Relaxed crystal structures

Sr2NiTiO5 (P4/mmm), relaxed in r2SCAN+rVV10:
{"group": "P4/mmm", "cell": {"a": 5.398, "c": 3.799}, "sites": [["Ti", "1a", 0, 0, 0], ["Ni", "1c", 0.5, 0.5, 0], ["Sr", "2e", 0, 0.5, 0.5], ["O", "4j", 0.2577, 0.2577, 0], ["O", "1b", 0, 0, 0.5]]}

Ca2NiTiO5 (P21/m), relaxed in r2SCAN+rVV10:
{"group": "P2_1/m", "cell": {"a": 5.316, "b": 7.46, "c": 5.233, "beta": 89.64}, "sites": [["Ti", "2b", 0.5, 0, 0], ["Ni", "2c", 0, 0, 0.5], ["Ca", "2e", 0.0326, 0.25, 0.9879], ["Ca", "2e", 0.5392, 0.25, 0.5149], ["O", "2e", 0.4801, 0.25, 0.0756], ["O", "4f", 0.2729, 0.0345, 0.711], ["O", "4f", 0.2119, 0.9576, 0.2263]]}

Sr2BiCoTi2O9 (P-3m1), relaxed in r2SCAN+rVV10:
{"group": "P-3m1", "cell": {"a": 5.421, "c": 6.666}, "sites": [["Bi", "1a", 0, 0, 0], ["Sr", "2d", "1/3", "2/3", 0.6664], ["Co", "1b", 0, 0, 0.5], ["Ti", "2d", "1/3", "2/3", 0.1788], ["O", "3e", 0.5, 0, 0], ["O", "6i", 0.1616, 0.8384, 0.331]]}

Sr2BiCoTi2O9 (P3c1), relaxed in r2SCAN+rVV10:
{"group": "P3c1", "cell": {"a": 5.439, "c": 13.304}, "sites": [["Bi", "2a", 0, 0, 0.285], ["Co", "2a", 0, 0, 0.023], ["Sr", "2b", "1/3", "2/3", 0.1048], ["Sr", "2c", "2/3", "1/3", 0.9389], ["Ti", "2b", "1/3", "2/3", 0.358], ["Ti", "2c", "2/3", "1/3", 0.6788], ["O", "6d", 0.4436, -0.0003, 0.2721], ["O", "6d", 0.129, 0.3225, 0.9362], ["O", "6d", 0.8681, 0.6713, 0.1041]]}

Sr2PdTiO5 (Cmcm), relaxed in r2SCAN:
{"group": "Cmcm", "cell": {"a": 7.942, "b": 7.861, "c": 7.58}, "sites": [["Sr", "8g", 0.2495, 0.2503, 0.25], ["Pd", "4a", 0, 0, 0], ["Ti", "4b", 0, 0.5, 0], ["O", "4c", 0, 0.5297, 0.25], ["O", "8e", 0.2519, 0, 0], ["O", "8f", 0, 0.2523, 0.0296]]}

SrPbNdCoTi2O9 (P3c1), relaxed in r2SCAN+rVV10:
{"group": "P3c1", "cell": {"a": 5.452, "c": 13.271}, "sites": [["Nd", "2a", 0, 0, 0.251], ["Co", "2a", 0, 0, 0.001], ["Pb", "2b", "1/3", "2/3", 0.0852], ["Sr", "2c", "2/3", "1/3", 0.9207], ["Ti", "2b", "1/3", "2/3", 0.3422], ["Ti", "2c", "2/3", "1/3", 0.6632], ["O", "6d", 0.4519, 0.0022, 0.2526], ["O", "6d", 0.1287, 0.321, 0.9149], ["O", "6d", 0.8688, 0.6765, 0.0866]]}

SrPbNdCoTi2O9 (Ima2), relaxed in r2SCAN+rVV10:
{"group": "Ima2", "cell": {"a": 5.452, "b": 5.486, "c": 23.136}, "sites": [["Co", "4b", 0.25, 0.2503, 0], ["Ti", "4b", 0.25, 0.2516, 0.1649], ["Ti", "4b", 0.25, 0.25, 0.3384], ["Nd", "4b", 0.25, 0.756, 0.0766], ["Pb", "4b", 0.25, 0.7536, 0.253], ["Sr", "4b", 0.25, 0.746, 0.4231], ["O", "4b", 0.25, 0.1997, 0.0802], ["O", "4b", 0.25, 0.2869, 0.2469], ["O", "4b", 0.25, 0.2148, 0.4179], ["O", "4a", 0, 0, 0.9968], ["O", "4a", 0, 0, 0.5114], ["O", "4a", 0, 0, 0.1661], ["O", "4a", 0, 0, 0.6504], ["O", "4a", 0, 0, 0.3278], ["O", "4a", 0, 0, 0.8398]]}
